Relaxed structures from a DFT study of W at the Σ3 (112)[1-10] symmetric tilt grain boundary in fcc Rh

They can include metastable forms and reference structures, such as a clean host or a free molecule. Learned potentials proposed many of the starting structures, and made any amorphous part.

A periodic cell (Rh127W), relaxed in r2SCAN with the first 24 atoms held:
128
Lattice="5.3749 6.5829 0 -5.3749 6.5829 0 0 0 25.2378" pbc="T T T"
Rh 0.672 1.58 0.533
Rh -2.016 8.163 0.533
Rh 0.672 8.163 0.533
Rh 3.359 8.163 0.533
Rh -3.359 6.036 1.347
Rh -0.672 6.036 1.347
Rh 2.016 6.036 1.347
Rh 4.703 6.036 1.347
Rh -2.016 3.812 1.971
Rh 0.672 3.812 1.971
Rh -2.016 10.395 1.971
Rh 0.672 10.395 1.971
Rh -4.703 7.104 23.267
Rh -2.016 7.104 23.267
Rh 0.672 7.104 23.267
Rh 3.359 7.104 23.267
Rh -0.672 2.744 23.891
Rh 2.016 2.744 23.891
Rh -0.672 9.327 23.891
Rh 2.016 9.327 23.891
Rh -2.016 4.871 24.705
Rh 0.672 4.871 24.705
Rh 3.359 4.871 24.705
Rh 0.672 11.454 24.705
Rh -0.672 1.643 2.814
Rh -3.359 8.227 2.815
Rh -0.672 8.227 2.815
Rh 2.015 8.226 2.814
Rh -4.705 6.02 3.642
Rh -2.016 6.022 3.641
Rh 0.673 6.019 3.642
Rh 3.359 6.019 3.642
Rh -0.675 3.832 4.33
Rh 2.016 3.831 4.334
Rh -0.675 10.414 4.335
Rh 2.016 10.415 4.33
Rh 0.672 1.642 5.146
Rh 0.67 8.225 5.146
Rh 3.359 8.228 5.15
Rh -2.016 8.23 5.152
Rh -3.361 6.037 5.948
Rh -0.673 6.037 5.948
Rh 2.013 6.034 5.952
Rh 4.701 6.034 5.952
Rh 0.662 3.833 6.643
Rh 0.681 10.416 6.643
Rh -2.016 3.831 6.666
Rh -2.015 10.418 6.677
Rh -0.669 1.64 7.47
Rh -3.359 8.227 7.467
Rh -0.674 8.227 7.467
Rh 2.009 8.223 7.47
Rh -4.702 6.035 8.281
Rh -2.016 6.009 8.266
Rh 0.67 6.035 8.281
Rh 3.359 6.035 8.279
Rh -0.668 3.843 8.974
Rh 2.029 3.856 9.018
Rh -0.69 10.439 9.017
Rh 2.008 10.426 8.975
Rh 0.676 1.651 9.793
Rh -2.017 8.235 9.802
Rh 0.664 8.233 9.794
Rh 3.357 8.222 9.807
Rh -3.359 6.045 10.627
Rh -0.675 6.044 10.628
Rh 2.023 6.048 10.651
Rh 4.693 6.049 10.651
Rh -2.017 3.829 11.279
Rh 0.67 3.825 11.284
W -2.016 10.383 11.302
Rh 0.671 10.408 11.284
Rh -0.678 1.702 12.087
Rh -3.37 8.277 12.071
Rh -0.667 8.277 12.071
Rh 2.017 8.284 12.088
Rh -3.37 5.006 13.152
Rh -0.667 5.005 13.152
Rh 2.04 4.999 13.151
Rh -0.701 11.582 13.15
Rh -4.701 7.138 13.982
Rh -2.017 7.126 13.963
Rh 0.667 7.138 13.982
Rh 3.358 7.128 13.972
Rh -0.674 2.774 14.592
Rh 2.017 2.768 14.599
Rh -0.678 9.351 14.599
Rh 2.013 9.357 14.592
Rh -2.017 4.939 15.431
Rh 0.663 4.941 15.446
Rh 3.357 4.935 15.441
Rh 0.677 11.524 15.446
Rh -3.358 7.146 16.27
Rh -0.676 7.146 16.27
Rh 2.013 7.145 16.27
Rh 4.703 7.144 16.27
Rh -2.017 2.751 16.955
Rh 0.672 2.75 16.957
Rh -2.017 9.335 16.96
Rh 0.669 9.333 16.957
Rh -3.36 4.936 17.772
Rh -0.674 4.937 17.772
Rh 2.014 4.937 17.774
Rh -0.673 11.52 17.774
Rh -4.703 7.126 18.578
Rh -2.016 7.129 18.579
Rh 0.671 7.126 18.578
Rh 3.359 7.128 18.573
Rh -0.673 2.746 19.287
Rh 2.014 2.747 19.287
Rh -0.673 9.33 19.288
Rh 2.014 9.329 19.287
Rh -2.016 4.937 20.087
Rh 0.671 4.937 20.092
Rh 3.359 4.938 20.092
Rh 0.672 11.52 20.093
Rh -3.36 7.125 20.905
Rh -0.672 7.125 20.905
Rh 2.015 7.125 20.904
Rh 4.702 7.125 20.905
Rh -2.016 2.73 21.596
Rh 0.671 2.73 21.596
Rh -2.016 9.313 21.596
Rh 0.672 9.312 21.596
Rh -3.359 4.936 22.424
Rh -0.672 4.937 22.423
Rh 2.015 4.936 22.424
Rh -0.671 11.519 22.424

A periodic cell (Rh127W), relaxed in r2SCAN with the first 24 atoms held:
128
Lattice="5.3749 6.5829 0 -5.3749 6.5829 0 0 0 25.2378" pbc="T T T"
Rh 0.672 1.58 0.533
Rh -2.016 8.163 0.533
Rh 0.672 8.163 0.533
Rh 3.359 8.163 0.533
Rh -3.359 6.036 1.347
Rh -0.672 6.036 1.347
Rh 2.016 6.036 1.347
Rh 4.703 6.036 1.347
Rh -2.016 3.812 1.971
Rh 0.672 3.812 1.971
Rh -2.016 10.395 1.971
Rh 0.672 10.395 1.971
Rh -4.703 7.104 23.267
Rh -2.016 7.104 23.267
Rh 0.672 7.104 23.267
Rh 3.359 7.104 23.267
Rh -0.672 2.744 23.891
Rh 2.016 2.744 23.891
Rh -0.672 9.327 23.891
Rh 2.016 9.327 23.891
Rh -2.016 4.871 24.705
Rh 0.672 4.871 24.705
Rh 3.359 4.871 24.705
Rh 0.672 11.454 24.705
Rh -0.673 1.645 2.812
Rh -3.359 8.229 2.813
Rh -0.673 8.229 2.813
Rh 2.016 8.227 2.811
Rh -4.702 6.021 3.644
Rh -2.016 6.026 3.647
Rh 0.67 6.021 3.644
Rh 3.359 6.025 3.649
Rh -0.675 3.836 4.331
Rh 2.014 3.833 4.338
Rh -0.673 10.417 4.337
Rh 2.016 10.419 4.332
Rh 0.663 1.65 5.13
Rh 0.679 8.232 5.131
Rh 3.358 8.228 5.148
Rh -2.016 8.231 5.151
Rh -3.358 6.042 5.956
Rh -0.677 6.041 5.956
Rh 2.009 6.041 5.96
Rh 4.706 6.041 5.96
Rh -2.016 3.817 6.656
Rh 0.669 3.84 6.665
Rh -2.016 10.416 6.665
Rh 0.674 10.423 6.665
Rh -0.671 1.649 7.472
Rh -3.35 8.231 7.488
Rh -0.685 8.231 7.488
Rh 2.011 8.232 7.472
Rh 3.359 6.047 8.294
Rh -4.695 6.061 8.278
Rh -2.016 6.065 8.309
Rh 0.663 6.061 8.279
Rh 2.021 3.841 8.977
Rh -0.672 3.86 8.972
Rh -0.68 10.424 8.977
Rh 2.013 10.443 8.972
Rh 0.692 1.654 9.809
W -2.017 8.228 9.846
Rh 0.648 8.238 9.809
Rh 3.357 8.236 9.809
Rh -3.354 6.082 10.646
Rh -0.681 6.081 10.645
Rh 2.006 6.074 10.647
Rh 4.709 6.075 10.648
Rh -2.017 10.452 11.246
Rh -2.018 3.84 11.261
Rh 0.676 3.831 11.274
Rh 0.663 10.414 11.274
Rh -0.674 1.721 12.092
Rh -3.365 8.339 12.101
Rh -0.67 8.338 12.101
Rh 2.014 8.303 12.092
Rh -3.361 4.989 13.151
Rh -0.676 4.989 13.151
Rh 2.012 4.983 13.158
Rh -0.675 11.566 13.158
Rh -4.71 7.109 13.965
Rh -2.017 7.121 13.952
Rh 0.675 7.109 13.965
Rh 3.357 7.112 13.958
Rh -0.674 2.756 14.594
Rh 2.012 2.758 14.614
Rh -0.674 9.34 14.614
Rh 2.013 9.339 14.594
Rh -2.018 4.928 15.435
Rh 0.665 4.922 15.442
Rh 3.357 4.925 15.438
Rh 0.674 11.504 15.442
Rh -3.361 7.133 16.259
Rh -0.674 7.133 16.259
Rh 2.013 7.132 16.259
Rh 4.701 7.132 16.259
Rh -2.017 2.739 16.957
Rh 0.669 2.738 16.96
Rh -2.018 9.321 16.968
Rh 0.671 9.32 16.96
Rh -3.361 4.928 17.77
Rh -0.674 4.928 17.77
Rh 2.013 4.928 17.771
Rh -0.673 11.511 17.771
Rh -4.704 7.119 18.571
Rh -2.017 7.119 18.572
Rh 0.671 7.12 18.571
Rh 3.358 7.119 18.57
Rh -0.674 2.74 19.288
Rh 2.013 2.739 19.289
Rh -0.673 9.323 19.288
Rh 2.015 9.322 19.288
Rh -2.016 4.931 20.089
Rh 0.671 4.932 20.09
Rh 3.358 4.933 20.09
Rh 0.672 11.514 20.09
Rh -3.36 7.12 20.902
Rh -0.672 7.12 20.902
Rh 2.015 7.12 20.901
Rh 4.702 7.12 20.901
Rh -2.016 2.726 21.596
Rh 0.671 2.726 21.596
Rh -2.016 9.309 21.595
Rh 0.672 9.309 21.596
Rh -3.36 4.935 22.423
Rh -0.672 4.935 22.423
Rh 2.015 4.935 22.423
Rh -0.672 11.518 22.423

A periodic cell (Rh127W), relaxed in r2SCAN with the first 24 atoms held:
128
Lattice="5.3749 6.5829 0 -5.3749 6.5829 0 0 0 25.2378" pbc="T T T"
Rh 0.672 1.58 0.533
Rh -2.016 8.163 0.533
Rh 0.672 8.163 0.533
Rh 3.359 8.163 0.533
Rh -3.359 6.036 1.347
Rh -0.672 6.036 1.347
Rh 2.016 6.036 1.347
Rh 4.703 6.036 1.347
Rh -2.016 3.812 1.971
Rh 0.672 3.812 1.971
Rh -2.016 10.395 1.971
Rh 0.672 10.395 1.971
Rh -4.703 7.104 23.267
Rh -2.016 7.104 23.267
Rh 0.672 7.104 23.267
Rh 3.359 7.104 23.267
Rh -0.672 2.744 23.891
Rh 2.016 2.744 23.891
Rh -0.672 9.327 23.891
Rh 2.016 9.327 23.891
Rh -2.016 4.871 24.705
Rh 0.672 4.871 24.705
Rh 3.359 4.871 24.705
Rh 0.672 11.454 24.705
Rh -0.672 1.647 2.819
Rh -3.358 8.224 2.814
Rh -0.672 8.231 2.819
Rh 2.014 8.223 2.815
Rh -4.702 6.018 3.647
Rh -2.015 6.021 3.644
Rh 0.671 6.021 3.643
Rh 3.358 6.018 3.647
Rh -0.673 3.83 4.342
Rh 2.003 3.829 4.314
Rh -0.673 10.415 4.341
Rh 2.026 10.412 4.314
Rh 0.676 1.643 5.154
Rh -2.014 8.227 5.151
Rh 0.668 8.227 5.151
Rh 3.354 8.225 5.154
Rh -0.673 6.012 5.944
Rh 4.701 6.031 5.95
Rh -3.358 6.036 5.958
Rh 2.01 6.036 5.958
Rh -2.02 3.829 6.672
Rh 0.675 3.829 6.672
Rh -2.004 10.418 6.687
Rh 0.659 10.419 6.687
Rh -0.673 1.638 7.475
Rh -3.351 8.237 7.462
Rh -0.673 8.241 7.486
Rh 2.005 8.237 7.462
Rh -4.713 6.017 8.297
Rh -2.02 6.028 8.285
Rh 0.675 6.028 8.286
Rh 3.368 6.017 8.296
Rh -0.673 3.84 8.985
Rh 2.031 3.838 8.986
W -0.673 10.432 8.998
Rh 1.997 10.422 8.986
Rh 0.672 1.63 9.806
Rh -2.01 8.223 9.797
Rh 0.663 8.222 9.797
Rh 3.356 8.213 9.806
Rh -0.674 6.038 10.635
Rh 4.701 6.035 10.643
Rh -3.375 6.028 10.66
Rh 2.028 6.028 10.659
Rh -2.02 3.819 11.285
Rh 0.674 3.819 11.285
Rh -2.004 10.381 11.288
Rh 0.658 10.381 11.287
Rh -0.674 1.718 12.101
Rh -3.371 8.267 12.087
Rh -0.674 8.264 12.086
Rh 2.023 8.267 12.086
Rh -3.357 5.017 13.16
Rh -0.675 5.008 13.152
Rh 2.008 5.018 13.159
Rh -0.675 11.588 13.16
Rh -4.708 7.129 13.977
Rh -2.018 7.132 13.975
Rh 0.671 7.132 13.975
Rh 3.362 7.129 13.977
Rh -0.674 2.774 14.596
Rh 2.014 2.774 14.59
Rh -0.674 9.353 14.589
Rh 2.014 9.356 14.591
Rh -2.017 4.94 15.438
Rh 0.67 4.941 15.438
Rh 3.356 4.938 15.438
Rh 0.671 11.52 15.438
Rh -3.361 7.146 16.27
Rh -0.673 7.146 16.269
Rh 2.014 7.146 16.269
Rh 4.702 7.145 16.269
Rh -2.017 2.752 16.957
Rh 0.67 2.752 16.957
Rh -2.017 9.333 16.957
Rh 0.67 9.333 16.957
Rh -3.36 4.938 17.771
Rh -0.673 4.938 17.771
Rh 2.014 4.938 17.771
Rh -0.673 11.521 17.771
Rh -4.704 7.128 18.576
Rh -2.017 7.128 18.577
Rh 0.672 7.128 18.576
Rh 3.359 7.128 18.577
Rh -0.673 2.749 19.286
Rh 2.014 2.748 19.286
Rh -0.673 9.331 19.285
Rh 2.014 9.331 19.286
Rh -2.016 4.938 20.091
Rh 0.672 4.938 20.091
Rh 3.359 4.938 20.091
Rh 0.671 11.521 20.091
Rh -3.36 7.126 20.905
Rh -0.672 7.126 20.905
Rh 2.015 7.126 20.905
Rh 4.703 7.125 20.904
Rh -2.016 2.73 21.595
Rh 0.671 2.73 21.595
Rh -2.016 9.313 21.595
Rh 0.671 9.313 21.595
Rh -3.359 4.936 22.424
Rh -0.672 4.937 22.424
Rh 2.015 4.937 22.424
Rh -0.672 11.519 22.423

A periodic cell (Rh127W), relaxed in r2SCAN with the first 24 atoms held:
128
Lattice="5.3749 6.5829 0 -5.3749 6.5829 0 0 0 25.2378" pbc="T T T"
Rh 0.672 1.58 0.533
Rh -2.016 8.163 0.533
Rh 0.672 8.163 0.533
Rh 3.359 8.163 0.533
Rh -3.359 6.036 1.347
Rh -0.672 6.036 1.347
Rh 2.016 6.036 1.347
Rh 4.703 6.036 1.347
Rh -2.016 3.812 1.971
Rh 0.672 3.812 1.971
Rh -2.016 10.395 1.971
Rh 0.672 10.395 1.971
Rh -4.703 7.104 23.267
Rh -2.016 7.104 23.267
Rh 0.672 7.104 23.267
Rh 3.359 7.104 23.267
Rh -0.672 2.744 23.891
Rh 2.016 2.744 23.891
Rh -0.672 9.327 23.891
Rh 2.016 9.327 23.891
Rh -2.016 4.871 24.705
Rh 0.672 4.871 24.705
Rh 3.359 4.871 24.705
Rh 0.672 11.454 24.705
Rh -0.672 1.644 2.82
Rh -3.36 8.226 2.813
Rh -0.672 8.227 2.812
Rh 2.016 8.226 2.813
Rh -4.703 6.02 3.645
Rh -2.015 6.02 3.643
Rh 0.671 6.021 3.643
Rh 3.359 6.019 3.645
Rh -0.673 3.835 4.334
Rh 2.015 3.833 4.332
Rh -0.673 10.414 4.333
Rh 2.013 10.416 4.332
Rh 0.671 1.645 5.144
Rh -2.015 8.229 5.145
Rh 0.67 8.229 5.145
Rh 3.358 8.227 5.143
Rh -3.36 6.035 5.953
Rh -0.674 6.04 5.957
Rh 2.013 6.035 5.953
Rh 4.701 6.037 5.959
Rh -2.015 3.836 6.66
Rh 0.671 3.836 6.66
Rh -2.016 10.415 6.668
Rh 0.672 10.415 6.667
Rh -3.373 8.228 7.446
Rh 2.026 8.228 7.446
Rh -0.674 1.639 7.465
Rh -0.673 8.226 7.468
Rh -4.697 6.04 8.289
Rh -2.011 6.041 8.287
Rh 0.667 6.041 8.287
Rh 3.353 6.04 8.289
Rh -0.674 3.831 8.961
Rh 2.011 3.853 8.974
Rh -0.673 10.432 8.973
Rh 2.018 10.435 8.974
Rh 0.674 1.65 9.802
Rh -2.008 8.225 9.816
Rh 0.661 8.225 9.815
Rh 3.354 8.233 9.803
Rh -3.348 6.087 10.648
Rh 2.002 6.086 10.648
Rh 4.702 6.066 10.645
Rh -0.673 6.093 10.694
Rh -2.017 3.843 11.263
Rh 0.67 3.843 11.264
Rh -1.998 10.408 11.278
Rh 0.651 10.408 11.277
Rh -0.674 1.715 12.088
Rh -3.35 8.302 12.091
W -0.673 8.308 12.095
Rh 2.001 8.303 12.092
Rh -3.367 4.992 13.153
Rh -0.675 4.989 13.156
Rh 2.017 4.992 13.153
Rh -0.675 11.594 13.159
Rh -2.02 7.118 13.944
Rh 0.673 7.118 13.944
Rh -4.699 7.125 13.964
Rh 3.352 7.125 13.964
Rh -0.674 2.762 14.59
Rh 2.013 2.765 14.6
Rh 2.014 9.347 14.6
Rh -0.674 9.361 14.578
Rh -2.015 4.93 15.44
Rh 0.667 4.93 15.44
Rh 3.356 4.931 15.44
Rh 0.67 11.514 15.44
Rh -3.364 7.142 16.277
Rh -0.673 7.145 16.253
Rh 2.016 7.142 16.277
Rh 4.701 7.137 16.263
Rh -2.016 2.744 16.957
Rh 0.669 2.744 16.957
Rh -2.021 9.323 16.965
Rh 0.674 9.322 16.965
Rh -3.36 4.932 17.771
Rh -0.674 4.936 17.767
Rh 2.013 4.932 17.772
Rh -0.674 11.514 17.771
Rh -4.704 7.125 18.574
Rh -2.014 7.124 18.575
Rh 0.669 7.125 18.576
Rh 3.359 7.125 18.574
Rh -0.673 2.746 19.287
Rh 2.013 2.744 19.291
Rh -0.674 9.327 19.29
Rh 2.015 9.327 19.291
Rh -2.016 4.935 20.09
Rh 0.671 4.935 20.091
Rh 3.358 4.934 20.091
Rh 0.671 11.517 20.09
Rh -3.36 7.122 20.904
Rh -0.673 7.123 20.905
Rh 2.015 7.122 20.904
Rh 4.702 7.123 20.897
Rh -2.016 2.728 21.595
Rh 0.671 2.728 21.596
Rh -2.016 9.311 21.597
Rh 0.671 9.311 21.597
Rh -3.36 4.935 22.424
Rh -0.672 4.935 22.424
Rh 2.016 4.936 22.424
Rh -0.672 11.519 22.423

A periodic cell (Rh127W), relaxed in r2SCAN with the first 24 atoms held:
128
Lattice="5.3749 6.5829 0 -5.3749 6.5829 0 0 0 25.2378" pbc="T T T"
Rh 0.672 1.58 0.533
Rh -2.016 8.163 0.533
Rh 0.672 8.163 0.533
Rh 3.359 8.163 0.533
Rh -3.359 6.036 1.347
Rh -0.672 6.036 1.347
Rh 2.016 6.036 1.347
Rh 4.703 6.036 1.347
Rh -2.016 3.812 1.971
Rh 0.672 3.812 1.971
Rh -2.016 10.395 1.971
Rh 0.672 10.395 1.971
Rh -4.703 7.104 23.267
Rh -2.016 7.104 23.267
Rh 0.672 7.104 23.267
Rh 3.359 7.104 23.267
Rh -0.672 2.744 23.891
Rh 2.016 2.744 23.891
Rh -0.672 9.327 23.891
Rh 2.016 9.327 23.891
Rh -2.016 4.871 24.705
Rh 0.672 4.871 24.705
Rh 3.359 4.871 24.705
Rh 0.672 11.454 24.705
Rh -0.672 1.646 2.814
Rh -3.361 8.23 2.815
Rh -0.672 8.232 2.812
Rh 2.018 8.23 2.814
Rh -4.705 6.024 3.642
Rh -2.014 6.025 3.637
Rh 0.67 6.024 3.637
Rh 3.362 6.025 3.642
Rh -0.673 3.835 4.336
Rh 2.016 3.835 4.334
Rh -0.673 10.421 4.338
Rh 2.012 10.418 4.335
Rh -2.016 8.235 5.147
Rh 0.671 8.235 5.147
Rh 0.672 1.648 5.152
Rh 3.358 8.231 5.152
Rh -3.347 6.042 5.927
Rh -0.673 6.042 5.949
Rh 2 6.042 5.927
Rh 4.701 6.044 5.957
Rh -2.019 3.839 6.666
Rh 0.676 3.84 6.666
Rh -2.013 10.427 6.665
Rh 0.67 10.427 6.665
Rh -0.673 1.649 7.471
Rh -3.36 8.232 7.473
Rh -0.673 8.216 7.465
Rh 2.014 8.232 7.473
Rh -2.022 6.049 8.276
Rh 0.677 6.05 8.277
Rh -4.723 6.051 8.312
Rh 3.379 6.051 8.312
Rh -0.673 3.867 8.973
Rh 2.023 3.876 8.964
Rh -0.673 10.447 8.982
Rh 2.006 10.459 8.964
Rh 0.667 1.646 9.809
Rh -2.02 8.232 9.805
Rh 0.673 8.233 9.805
Rh 3.361 8.229 9.809
Rh -3.394 6.056 10.651
Rh -0.673 6.067 10.651
Rh 2.047 6.055 10.652
W 4.702 6.101 10.662
Rh -2.022 3.844 11.262
Rh 0.675 3.845 11.262
Rh -2.016 10.423 11.26
Rh 0.669 10.422 11.261
Rh -0.673 1.716 12.094
Rh -3.372 8.285 12.099
Rh -0.674 8.296 12.084
Rh 2.025 8.285 12.099
Rh -0.675 11.58 13.149
Rh -3.365 4.982 13.159
Rh -0.675 4.982 13.153
Rh 2.016 4.981 13.159
Rh -4.698 7.112 13.966
Rh -2.014 7.114 13.962
Rh 0.667 7.114 13.962
Rh 3.352 7.112 13.966
Rh -0.674 2.753 14.611
Rh 2.017 2.755 14.603
Rh -0.674 9.332 14.604
Rh 2.01 9.338 14.602
Rh -2.019 4.923 15.435
Rh 0.671 4.923 15.435
Rh 3.359 4.922 15.44
Rh 0.668 11.505 15.44
Rh -3.36 7.132 16.265
Rh -0.673 7.129 16.263
Rh 2.014 7.132 16.265
Rh 4.702 7.132 16.256
Rh -2.018 2.738 16.962
Rh 0.671 2.738 16.963
Rh -2.015 9.32 16.961
Rh 0.669 9.32 16.962
Rh -3.36 4.928 17.773
Rh -0.674 4.929 17.769
Rh 2.013 4.928 17.773
Rh -0.673 11.511 17.773
Rh -4.703 7.118 18.573
Rh -2.016 7.119 18.574
Rh 0.671 7.119 18.574
Rh 3.359 7.118 18.573
Rh -0.673 2.739 19.288
Rh 2.014 2.739 19.288
Rh -0.673 9.322 19.289
Rh 2.014 9.322 19.288
Rh -2.016 4.931 20.09
Rh 0.671 4.932 20.09
Rh 3.359 4.932 20.091
Rh 0.671 11.515 20.092
Rh -3.36 7.12 20.903
Rh -0.672 7.121 20.903
Rh 2.015 7.12 20.904
Rh 4.702 7.12 20.902
Rh -2.016 2.726 21.596
Rh 0.672 2.726 21.596
Rh -2.016 9.309 21.596
Rh 0.671 9.309 21.596
Rh -3.359 4.934 22.424
Rh -0.672 4.934 22.423
Rh 2.015 4.934 22.424
Rh -0.672 11.518 22.424

A slab (Rh127W), relaxed in r2SCAN with the first 24 atoms held:
128
Lattice="5.3749 6.5829 0 -5.3749 6.5829 0 0 0 36.99" pbc="T T F"
Rh -4.706 7.118 16.522
Rh -2.018 7.118 16.522
Rh 0.669 7.118 16.522
Rh 3.356 7.118 16.522
Rh -0.675 2.756 17.149
Rh 2.013 2.756 17.149
Rh -0.675 9.339 17.149
Rh 2.013 9.339 17.149
Rh -2.019 4.884 17.958
Rh 0.669 4.884 17.958
Rh 3.357 4.884 17.958
Rh 0.669 11.467 17.958
Rh 0.669 1.593 19.028
Rh -2.018 8.175 19.028
Rh 0.669 8.175 19.028
Rh 3.356 8.175 19.028
Rh -3.362 6.047 19.837
Rh -0.675 6.047 19.837
Rh 2.013 6.048 19.837
Rh 4.7 6.047 19.837
Rh -2.019 3.826 20.464
Rh 0.669 3.826 20.464
Rh -2.018 10.409 20.464
Rh 0.669 10.409 20.464
Rh -3.363 5.002 6.496
Rh -0.676 5.002 6.496
Rh 2.012 5.002 6.496
Rh -0.676 11.585 6.496
Rh -4.708 7.144 7.214
Rh -2.021 7.144 7.214
Rh 0.667 7.144 7.214
Rh 3.354 7.144 7.214
Rh -0.676 2.735 7.859
Rh 2.011 2.735 7.859
Rh -0.676 9.318 7.859
Rh 2.011 9.318 7.859
Rh -2.019 4.94 8.712
Rh 0.668 4.94 8.713
Rh 3.355 4.94 8.712
Rh 0.668 11.523 8.713
Rh -3.364 7.163 9.508
Rh -0.676 7.163 9.508
Rh 2.011 7.163 9.508
Rh 4.699 7.163 9.508
Rh -2.019 2.761 10.219
Rh 0.669 2.761 10.219
Rh -2.019 9.344 10.219
Rh 0.669 9.344 10.219
Rh -3.362 4.942 11.011
Rh -0.675 4.942 11.011
Rh 2.013 4.942 11.011
Rh -0.675 11.525 11.011
Rh -4.706 7.134 11.807
Rh -2.019 7.134 11.807
Rh 0.669 7.134 11.807
Rh 3.356 7.134 11.807
Rh -0.675 2.757 12.542
Rh 2.013 2.757 12.542
Rh -0.675 9.34 12.542
Rh 2.013 9.34 12.542
Rh -2.019 4.953 13.347
Rh 0.669 4.953 13.348
Rh 3.356 4.953 13.347
Rh 0.668 11.536 13.348
Rh -3.363 7.14 14.148
Rh -0.675 7.14 14.148
Rh 2.013 7.14 14.148
Rh 4.7 7.14 14.148
Rh -2.018 2.742 14.848
Rh 0.669 2.742 14.849
Rh -2.019 9.325 14.848
Rh 0.669 9.325 14.849
Rh -3.362 4.951 15.678
Rh -0.675 4.951 15.678
Rh 2.013 4.951 15.678
Rh -0.675 11.534 15.678
Rh -0.675 1.659 21.307
Rh -3.362 8.242 21.305
Rh -0.675 8.242 21.305
Rh 2.013 8.242 21.307
Rh -4.704 6.03 22.137
Rh -2.019 6.036 22.139
Rh 0.667 6.03 22.137
Rh 3.356 6.035 22.143
Rh -0.675 3.849 22.839
Rh 2.013 3.846 22.839
Rh -0.675 10.429 22.839
Rh 2.013 10.432 22.84
Rh 0.662 1.661 23.62
Rh -2.019 8.242 23.643
Rh 0.675 8.244 23.62
Rh 3.356 8.241 23.645
Rh -3.359 6.048 24.446
Rh -0.677 6.047 24.447
Rh 2.008 6.046 24.449
Rh 4.705 6.045 24.449
Rh -2.018 3.824 25.171
Rh 0.669 3.842 25.186
Rh -2.018 10.419 25.179
Rh 0.669 10.424 25.186
Rh -0.673 1.649 25.982
Rh -3.352 8.235 25.982
Rh -0.685 8.235 25.981
Rh 2.01 8.232 25.983
Rh -4.694 6.065 26.759
Rh -2.019 6.075 26.791
Rh 0.657 6.065 26.759
Rh 3.356 6.052 26.771
Rh 2.026 3.846 27.494
Rh -0.672 3.87 27.479
Rh -0.689 10.428 27.495
Rh 2.008 10.453 27.479
Rh 0.701 1.642 28.279
Rh 0.635 8.226 28.281
Rh 3.356 8.237 28.278
W -2.019 8.262 28.354
Rh -3.357 6.027 29.104
Rh -0.682 6.027 29.104
Rh 1.996 6.027 29.11
Rh 4.713 6.028 29.108
Rh -2.019 3.85 29.759
Rh 0.683 3.827 29.797
Rh -2.02 10.447 29.808
Rh 0.652 10.411 29.798
Rh -0.693 1.702 30.488
Rh -3.357 8.291 30.52
Rh -0.68 8.291 30.521
Rh 2.03 8.287 30.487
